Relaxed structures: P63mc CdSe(10-10) on R-3m KErTe2(11-20)

4 cells of CdSe(10-10) on 2 of KErTe2(11-20), with [1-210] along [1-10-1]; the film is strained by +4.1% and −2.1% in the plane and −0.7% along its normal. The learned potential PET-MAD placed the film on the substrate, for up to three pairs of terminations. DFT then relaxed up to 6 Å on each side of the interface, with the rest of the substrate held and the rest of the film rigid, and the same atoms of each slab alone.

The interface (48 Cd, 18 Er, 18 K, 48 Se and 36 Te atoms), relaxed in r2SCAN+rVV10:
168
Lattice="2.5568 8.107 0 -12.784 8.107 0 0 0 53.76" pbc="T T F"
K -12.782 8.109 6.633
K -5.111 8.109 6.633
Te -7.818 5.667 6.694
Te -0.148 5.667 6.694
Te -10.071 10.55 6.693
Te -2.401 10.55 6.693
Er -2.555 4.059 7.235
Er -7.668 12.166 7.235
Er -6.39 4.055 8.889
Er 1.28 4.055 8.889
K -8.949 8.108 8.951
K -1.278 8.108 8.951
Te -1.205 2.243 9.106
Te -3.908 5.869 9.106
Te -6.319 10.35 9.106
Te -9.021 13.976 9.106
K 0 0 11.296
Er -2.557 4.054 11.296
Te -7.67 5.753 11.296
Te 0 5.753 11.296
K -5.114 8.107 11.296
Te -10.227 10.461 11.296
Te -2.557 10.461 11.296
Er -7.67 12.161 11.296
Te -1.278 2.354 13.51
Er -6.392 4.053 13.51
Er 1.278 4.054 13.51
Te -3.835 5.753 13.51
K -8.949 8.107 13.51
K -1.278 8.107 13.51
Te -6.392 10.461 13.51
Te -8.949 13.86 13.51
K 0 0 15.724
Er -2.557 4.054 15.724
Te -7.67 5.753 15.724
Te 0 5.753 15.724
K -5.114 8.107 15.724
Te -10.227 10.461 15.724
Te -2.557 10.461 15.724
Er -7.67 12.161 15.724
Te -1.278 2.354 17.939
Er -6.392 4.053 17.939
Er 1.278 4.054 17.939
Te -3.835 5.753 17.939
K -8.949 8.107 17.939
K -1.278 8.107 17.939
Te -6.392 10.461 17.939
Te -8.949 13.86 17.939
Te -7.685 5.759 20.123
Te -10.204 10.431 20.08
Er -7.663 12.154 20.108
Er -2.545 4.058 20.186
Te -0.013 5.731 20.168
K -5.087 8.071 20.168
K 2.491 8.141 20.189
Te -2.547 10.483 20.157
Te -6.353 10.382 22.345
Er -11.441 12.044 22.343
Te -8.97 13.904 22.29
Er -6.418 4.091 22.363
K -8.983 8.159 22.398
Te -1.327 2.377 22.533
Te -3.821 5.753 22.485
K -1.371 8.219 22.476
Te 0.09 5.806 24.298
Er -7.743 12.117 24.291
Te -7.789 5.778 24.438
Te -10.211 10.531 24.558
Er -2.534 4.139 24.7
Te -2.689 10.626 24.668
K -12.649 8.078 24.756
K -5.059 8.053 24.848
Cd -4.615 11.874 26.432
Se -2.72 2.091 27.021
Cd 0.485 5.471 27.011
Se -2.228 6.051 26.975
Se -8.697 8.164 27.093
Se -7.343 12.093 27.07
Cd -0.439 1.467 28.02
Cd -6.427 7.462 28.052
Cd -2.06 8.493 28.121
Se -4.594 9.344 28.168
Cd -7.616 14.452 28.22
Se -10.322 15.114 28.23
Cd -8.966 10.432 28.309
Se -11.492 11.426 28.385
Cd -3.345 4.269 28.501
Se -5.903 4.956 28.461
Se -1.07 8.126 30.642
Cd -5.432 9.444 30.717
Cd 0.303 3.358 30.842
Se -9.401 6.097 30.772
Cd 1.521 7.372 30.764
Se -8.039 10.134 30.811
Se -2.265 4.036 30.868
Cd -6.862 5.367 30.904
Cd -2.597 6.372 32.023
Se -5.181 7.102 32.031
Cd -9.628 8.399 32.023
Se -12.212 9.129 32.031
Cd -1.319 10.426 32.023
Se -3.902 11.155 32.031
Cd -8.35 12.452 32.023
Se -10.933 13.182 32.031
Cd -0.358 1.309 34.5
Se -2.944 2.031 34.492
Cd 0.92 5.363 34.5
Se -1.665 6.085 34.492
Cd -6.111 7.39 34.5
Se -8.697 8.111 34.492
Cd -4.833 11.443 34.5
Se -7.418 12.165 34.492
Cd -3.236 4.345 35.743
Cd -1.958 8.399 35.743
Cd -8.989 10.426 35.743
Cd -7.711 14.479 35.743
Se -5.82 5.075 35.752
Se -4.541 9.129 35.752
Se -11.573 11.155 35.752
Se -10.294 15.209 35.752
Cd 0.281 3.336 38.22
Se -2.305 4.058 38.212
Cd -6.75 5.363 38.22
Se -9.336 6.085 38.212
Cd 1.559 7.39 38.22
Se -1.026 8.111 38.212
Cd -5.472 9.416 38.22
Se -8.057 10.138 38.212
Cd -2.597 6.372 39.464
Se -5.181 7.102 39.472
Cd -9.628 8.399 39.464
Se -12.212 9.129 39.472
Cd -1.319 10.426 39.464
Se -3.902 11.155 39.472
Cd -8.35 12.452 39.464
Se -10.933 13.182 39.472
Cd -0.358 1.309 41.941
Se -2.944 2.031 41.933
Cd 0.92 5.363 41.941
Se -1.665 6.085 41.933
Cd -6.111 7.39 41.941
Se -8.697 8.111 41.933
Cd -4.833 11.443 41.941
Se -7.418 12.165 41.933
Cd -3.271 4.358 43.135
Cd -1.993 8.412 43.135
Cd -9.024 10.438 43.135
Cd -7.746 14.492 43.135
Se -5.849 5.083 43.211
Se -4.571 9.136 43.211
Se -11.602 11.163 43.211
Se -10.324 15.217 43.211
Se -2.389 4.084 45.642
Se -9.42 6.111 45.642
Se -1.111 8.138 45.642
Se -8.142 10.164 45.642
Cd 0.28 3.356 45.729
Cd -6.751 5.383 45.729
Cd 1.559 7.409 45.729
Cd -5.472 9.436 45.729
Cd -3.102 6.534 46.242
Cd -10.133 8.561 46.242
Cd -1.824 10.588 46.242
Cd -8.855 12.614 46.242
Se -5.402 7.186 47.075
Se -12.433 9.213 47.075
Se -4.123 11.24 47.075
Se -11.155 13.267 47.075

The strained slab of P63mc CdSe(10-10) alone (48 Cd and 48 Se atoms), relaxed in r2SCAN+rVV10:
96
Lattice="2.5568 8.107 0 -12.784 8.107 0 0 0 33.6" pbc="T T F"
Se -3.153 2.112 6.709
Se -1.874 6.165 6.709
Se -8.905 8.192 6.71
Se -7.627 12.246 6.71
Cd -0.855 1.462 7.543
Cd 0.424 5.515 7.543
Cd -6.607 7.542 7.544
Cd -5.329 11.597 7.543
Cd -3.229 4.363 8.049
Cd -1.95 8.417 8.049
Se -5.898 5.095 8.14
Se -4.62 9.145 8.14
Cd -8.981 10.443 8.05
Se -11.651 11.173 8.142
Cd -7.704 14.498 8.051
Se -10.374 15.227 8.142
Cd 0.25 3.343 10.647
Se -2.33 4.06 10.569
Cd -6.78 5.369 10.646
Se -9.361 6.087 10.571
Cd 1.528 7.396 10.647
Se -1.052 8.115 10.57
Cd -5.502 9.423 10.647
Se -8.082 10.14 10.57
Cd -2.59 6.366 11.839
Se -5.174 7.095 11.847
Cd -9.621 8.392 11.839
Se -12.205 9.122 11.847
Cd -1.312 10.419 11.839
Se -3.896 11.149 11.847
Cd -8.343 12.446 11.839
Se -10.927 13.176 11.847
Cd -0.351 1.303 14.316
Se -2.937 2.025 14.307
Cd 0.927 5.356 14.316
Se -1.659 6.078 14.307
Cd -6.104 7.383 14.316
Se -8.69 8.105 14.307
Cd -4.826 11.437 14.316
Se -7.411 12.158 14.307
Cd -3.23 4.339 15.559
Se -5.813 5.069 15.567
Cd -1.951 8.392 15.559
Se -4.535 9.122 15.567
Cd -8.982 10.419 15.559
Se -11.566 11.149 15.567
Cd -7.704 14.473 15.559
Se -10.287 15.202 15.567
Cd 0.288 3.33 18.036
Se -2.298 4.051 18.028
Cd -6.744 5.356 18.036
Se -9.329 6.078 18.028
Cd 1.566 7.383 18.036
Se -1.019 8.105 18.028
Cd -5.465 9.41 18.036
Se -8.051 10.132 18.028
Cd -2.59 6.366 19.28
Se -5.174 7.095 19.288
Cd -9.621 8.392 19.28
Se -12.205 9.122 19.288
Cd -1.312 10.419 19.28
Se -3.896 11.149 19.288
Cd -8.343 12.446 19.28
Se -10.927 13.176 19.288
Se -2.937 2.025 21.749
Se -1.659 6.078 21.749
Se -8.69 8.105 21.749
Se -7.411 12.158 21.749
Cd -0.351 1.303 21.757
Cd 0.927 5.356 21.757
Cd -6.104 7.383 21.757
Cd -4.826 11.437 21.757
Cd -3.265 4.352 22.951
Se -5.843 5.076 23.027
Cd -1.986 8.405 22.951
Se -4.564 9.13 23.027
Cd -9.017 10.432 22.951
Se -11.596 11.156 23.027
Cd -7.739 14.485 22.951
Se -10.317 15.21 23.027
Cd 0.287 3.349 25.544
Se -2.382 4.078 25.458
Cd -6.744 5.376 25.544
Se -9.414 6.104 25.458
Cd 1.566 7.403 25.544
Se -1.104 8.131 25.458
Cd -5.466 9.43 25.544
Se -8.135 10.158 25.458
Cd -3.095 6.528 26.058
Cd -10.126 8.554 26.058
Cd -1.817 10.581 26.058
Cd -8.848 12.608 26.058
Se -5.395 7.18 26.891
Se -12.426 9.207 26.891
Se -4.117 11.233 26.891
Se -11.148 13.26 26.891
